Relaxed structures from a DFT study of RuCl3 adsorbed on Al-terminated RuAl(100)

They can include metastable forms and reference structures, such as a clean host or a free molecule. Learned potentials proposed many of the starting structures, and made any amorphous part.

A slab (Al48Cl3Ru37), relaxed in rev-vdW-DF2 with the first 48 atoms held:
88
Lattice="10.7907 0 0 -4.1503 9.9606 0 0 0 25" pbc="T T F"
Al 0 0 6
Al 4.15 0.83 6
Al 8.3 1.66 6
Al 1.66 2.49 6
Al 5.81 3.32 6
Al -0.83 4.15 6
Al 3.32 4.98 6
Al 7.471 5.81 6
Al 0.83 6.64 6
Al 4.98 7.471 6
Al -1.66 8.3 6
Al 2.49 9.131 6
Ru 2.075 0.415 7.496
Ru 6.225 1.245 7.496
Ru -0.415 2.075 7.496
Ru 3.735 2.905 7.496
Ru 7.886 3.735 7.496
Ru 1.245 4.565 7.496
Ru 5.395 5.395 7.496
Ru -1.245 6.225 7.496
Ru 2.905 7.056 7.496
Ru 7.055 7.886 7.496
Ru 0.415 8.716 7.496
Ru 4.565 9.546 7.496
Al 0 0 8.993
Al 4.15 0.83 8.993
Al 8.3 1.66 8.993
Al 1.66 2.49 8.993
Al 5.81 3.32 8.993
Al -0.83 4.15 8.993
Al 3.32 4.98 8.993
Al 7.471 5.81 8.993
Al 0.83 6.64 8.993
Al 4.98 7.471 8.993
Al -1.66 8.3 8.993
Al 2.49 9.131 8.993
Ru 2.075 0.415 10.489
Ru 6.225 1.245 10.489
Ru -0.415 2.075 10.489
Ru 3.735 2.905 10.489
Ru 7.886 3.735 10.489
Ru 1.245 4.565 10.489
Ru 5.395 5.395 10.489
Ru -1.245 6.225 10.489
Ru 2.905 7.056 10.489
Ru 7.055 7.886 10.489
Ru 0.415 8.716 10.489
Ru 4.565 9.546 10.489
Al 0.003 0.005 11.975
Al 4.145 0.836 11.974
Al 8.305 1.672 11.982
Al 1.677 2.489 11.981
Al 5.817 3.324 11.991
Al -0.843 4.146 11.984
Al 3.307 4.972 11.98
Al 7.473 5.801 11.982
Al 0.828 6.641 11.972
Al 4.975 7.473 11.971
Al -1.657 8.294 11.973
Al 2.488 9.131 11.968
Ru 2.082 0.412 13.535
Ru 6.23 1.265 13.502
Ru -0.42 2.101 13.538
Ru 7.893 3.738 13.494
Ru 1.21 4.556 13.519
Ru 5.395 5.385 13.509
Ru -1.251 6.191 13.534
Ru 2.896 7.058 13.534
Ru 7.055 7.872 13.514
Ru 0.416 8.714 13.524
Ru 4.56 9.562 13.514
Ru 3.767 2.912 13.57
Al 10.781 0.006 14.779
Al 4.175 0.83 14.803
Al 1.655 2.499 14.802
Al 3.305 4.981 14.792
Al 0.806 6.623 14.801
Al 4.987 7.471 14.78
Al -1.663 8.268 14.786
Al 2.492 9.16 14.788
Al 8.298 1.678 14.906
Al 7.468 5.795 14.907
Al 5.875 3.335 15.023
Al -0.879 4.141 15.082
Ru 7.776 3.72 16.536
Cl 8.154 1.452 17.183
Cl 7.275 5.961 17.186
Cl -0.288 4.258 17.274

A slab (Al48Cl3Ru37), relaxed in rev-vdW-DF2 with the first 48 atoms held:
88
Lattice="10.7907 0 0 -4.1503 9.9606 0 0 0 25" pbc="T T F"
Al 0 0 6
Al 4.15 0.83 6
Al 8.3 1.66 6
Al 1.66 2.49 6
Al 5.81 3.32 6
Al -0.83 4.15 6
Al 3.32 4.98 6
Al 7.471 5.81 6
Al 0.83 6.64 6
Al 4.98 7.471 6
Al -1.66 8.3 6
Al 2.49 9.131 6
Ru 2.075 0.415 7.496
Ru 6.225 1.245 7.496
Ru -0.415 2.075 7.496
Ru 3.735 2.905 7.496
Ru 7.886 3.735 7.496
Ru 1.245 4.565 7.496
Ru 5.395 5.395 7.496
Ru -1.245 6.225 7.496
Ru 2.905 7.056 7.496
Ru 7.055 7.886 7.496
Ru 0.415 8.716 7.496
Ru 4.565 9.546 7.496
Al 0 0 8.993
Al 4.15 0.83 8.993
Al 8.3 1.66 8.993
Al 1.66 2.49 8.993
Al 5.81 3.32 8.993
Al -0.83 4.15 8.993
Al 3.32 4.98 8.993
Al 7.471 5.81 8.993
Al 0.83 6.64 8.993
Al 4.98 7.471 8.993
Al -1.66 8.3 8.993
Al 2.49 9.131 8.993
Ru 2.075 0.415 10.489
Ru 6.225 1.245 10.489
Ru -0.415 2.075 10.489
Ru 3.735 2.905 10.489
Ru 7.886 3.735 10.489
Ru 1.245 4.565 10.489
Ru 5.395 5.395 10.489
Ru -1.245 6.225 10.489
Ru 2.905 7.056 10.489
Ru 7.055 7.886 10.489
Ru 0.415 8.716 10.489
Ru 4.565 9.546 10.489
Al 0.008 0.003 11.97
Al 4.146 0.839 11.978
Al 8.303 1.666 11.978
Al 1.685 2.502 11.992
Al 5.807 3.323 11.985
Al -0.827 4.147 11.985
Al 3.296 4.969 11.992
Al 7.468 5.804 11.978
Al 0.834 6.632 11.978
Al 4.972 7.467 11.97
Al -1.654 8.3 11.969
Al 2.484 9.131 11.969
Ru 2.087 0.412 13.536
Ru 6.23 1.266 13.508
Ru -0.413 2.087 13.514
Ru 7.885 3.735 13.466
Ru 5.394 5.384 13.514
Ru -1.249 6.205 13.508
Ru 2.894 7.058 13.536
Ru 7.058 7.872 13.5
Ru 0.415 8.716 13.527
Ru 4.563 9.559 13.501
Ru 3.782 2.918 13.589
Ru 1.199 4.553 13.589
Al 4.183 0.832 14.812
Al 1.658 2.482 14.811
Al 3.322 4.989 14.812
Al 0.798 6.639 14.813
Al 4.99 7.473 14.775
Al -1.668 8.27 14.785
Al 2.498 9.162 14.786
Al 6.631 9.958 14.775
Al 8.299 1.693 14.901
Al 7.473 5.778 14.901
Al 5.952 3.348 15.02
Al -0.97 4.122 15.019
Ru 7.893 3.736 16.667
Cl 8.333 1.381 17.106
Cl 7.427 6.087 17.106
Cl 7.964 3.75 18.964

A slab (Al48Cl3Ru37), relaxed in rev-vdW-DF2 with the first 48 atoms held:
88
Lattice="10.7907 0 0 -4.1503 9.9606 0 0 0 25" pbc="T T F"
Al 0 0 6
Al 4.15 0.83 6
Al 8.3 1.66 6
Al 1.66 2.49 6
Al 5.81 3.32 6
Al -0.83 4.15 6
Al 3.32 4.98 6
Al 7.471 5.81 6
Al 0.83 6.64 6
Al 4.98 7.471 6
Al -1.66 8.3 6
Al 2.49 9.131 6
Ru 2.075 0.415 7.496
Ru 6.225 1.245 7.496
Ru -0.415 2.075 7.496
Ru 3.735 2.905 7.496
Ru 7.886 3.735 7.496
Ru 1.245 4.565 7.496
Ru 5.395 5.395 7.496
Ru -1.245 6.225 7.496
Ru 2.905 7.056 7.496
Ru 7.055 7.886 7.496
Ru 0.415 8.716 7.496
Ru 4.565 9.546 7.496
Al 0 0 8.993
Al 4.15 0.83 8.993
Al 8.3 1.66 8.993
Al 1.66 2.49 8.993
Al 5.81 3.32 8.993
Al -0.83 4.15 8.993
Al 3.32 4.98 8.993
Al 7.471 5.81 8.993
Al 0.83 6.64 8.993
Al 4.98 7.471 8.993
Al -1.66 8.3 8.993
Al 2.49 9.131 8.993
Ru 2.075 0.415 10.489
Ru 6.225 1.245 10.489
Ru -0.415 2.075 10.489
Ru 3.735 2.905 10.489
Ru 7.886 3.735 10.489
Ru 1.245 4.565 10.489
Ru 5.395 5.395 10.489
Ru -1.245 6.225 10.489
Ru 2.905 7.056 10.489
Ru 7.055 7.886 10.489
Ru 0.415 8.716 10.489
Ru 4.565 9.546 10.489
Al 4.148 0.834 11.983
Al 8.301 1.662 11.956
Al 1.663 2.487 11.983
Al 5.794 3.332 11.973
Al -0.808 4.152 11.969
Al 3.334 4.975 11.988
Al 7.487 5.794 11.971
Al 0.83 6.64 11.965
Al 4.965 7.487 11.971
Al -1.675 8.306 11.988
Al 2.468 9.128 11.968
Al -4.134 9.949 11.973
Ru 6.24 1.251 13.517
Ru -0.431 2.068 13.519
Ru 7.899 3.688 13.49
Ru 5.428 5.458 13.521
Ru -1.234 6.235 13.509
Ru 2.894 7.046 13.508
Ru 7.023 7.823 13.52
Ru 4.55 9.595 13.487
Ru 2.072 0.393 13.556
Ru 3.738 2.929 13.557
Ru 1.279 4.57 13.556
Ru 0.381 8.711 13.556
Al 4.162 0.849 14.797
Al 1.648 2.47 14.798
Al 5.834 3.334 14.769
Al -0.816 4.149 14.767
Al 0.83 6.641 14.805
Al 2.476 9.132 14.767
Al 6.615 9.944 14.77
Al 3.371 5.019 14.92
Al 7.588 5.66 14.867
Al 4.862 7.623 14.863
Al -1.712 8.264 14.919
Al 8.298 1.661 15.003
Ru 6.233 6.657 16.488
Cl 4.306 5.34 17.077
Cl -2.628 7.961 17.084
Cl 8.285 1.66 17.201

A slab (Al48Cl3Ru37), relaxed in rev-vdW-DF2 with the first 48 atoms held:
88
Lattice="10.7907 0 0 -4.1503 9.9606 0 0 0 25" pbc="T T F"
Al 0 0 6
Al 4.15 0.83 6
Al 8.3 1.66 6
Al 1.66 2.49 6
Al 5.81 3.32 6
Al -0.83 4.15 6
Al 3.32 4.98 6
Al 7.471 5.81 6
Al 0.83 6.64 6
Al 4.98 7.471 6
Al -1.66 8.3 6
Al 2.49 9.131 6
Ru 2.075 0.415 7.496
Ru 6.225 1.245 7.496
Ru -0.415 2.075 7.496
Ru 3.735 2.905 7.496
Ru 7.886 3.735 7.496
Ru 1.245 4.565 7.496
Ru 5.395 5.395 7.496
Ru -1.245 6.225 7.496
Ru 2.905 7.056 7.496
Ru 7.055 7.886 7.496
Ru 0.415 8.716 7.496
Ru 4.565 9.546 7.496
Al 0 0 8.993
Al 4.15 0.83 8.993
Al 8.3 1.66 8.993
Al 1.66 2.49 8.993
Al 5.81 3.32 8.993
Al -0.83 4.15 8.993
Al 3.32 4.98 8.993
Al 7.471 5.81 8.993
Al 0.83 6.64 8.993
Al 4.98 7.471 8.993
Al -1.66 8.3 8.993
Al 2.49 9.131 8.993
Ru 2.075 0.415 10.489
Ru 6.225 1.245 10.489
Ru -0.415 2.075 10.489
Ru 3.735 2.905 10.489
Ru 7.886 3.735 10.489
Ru 1.245 4.565 10.489
Ru 5.395 5.395 10.489
Ru -1.245 6.225 10.489
Ru 2.905 7.056 10.489
Ru 7.055 7.886 10.489
Ru 0.415 8.716 10.489
Ru 4.565 9.546 10.489
Al 4.148 0.83 11.968
Al 8.304 1.665 11.974
Al 1.655 2.496 11.974
Al 5.814 3.332 11.982
Al -0.813 4.15 11.981
Al 3.327 4.984 11.992
Al 7.459 5.806 11.984
Al 0.816 6.631 11.98
Al 4.983 7.461 11.981
Al -1.663 8.301 11.972
Al 2.485 9.133 11.971
Al -4.147 9.954 11.973
Ru 2.076 0.414 13.524
Ru 6.221 1.261 13.514
Ru -0.408 2.072 13.535
Ru 3.74 2.925 13.503
Ru 7.881 3.761 13.537
Ru 5.403 5.398 13.494
Ru -1.28 6.216 13.52
Ru 2.905 7.045 13.508
Ru 7.05 7.851 13.534
Ru 0.406 8.718 13.534
Ru 4.565 9.532 13.513
Ru 1.277 4.572 13.571
Al 4.153 0.859 14.788
Al 8.291 1.665 14.779
Al 1.685 2.49 14.803
Al -0.835 4.159 14.802
Al 0.815 6.641 14.793
Al -1.684 8.284 14.8
Al 2.497 9.131 14.78
Al 6.637 9.929 14.786
Al 5.809 3.338 14.905
Al 4.978 7.455 14.906
Al 3.387 4.995 15.021
Al 7.423 5.799 15.084
Ru 5.287 5.38 16.537
Cl 5.662 3.111 17.18
Cl 4.788 7.623 17.184
Cl 8.004 5.918 17.279
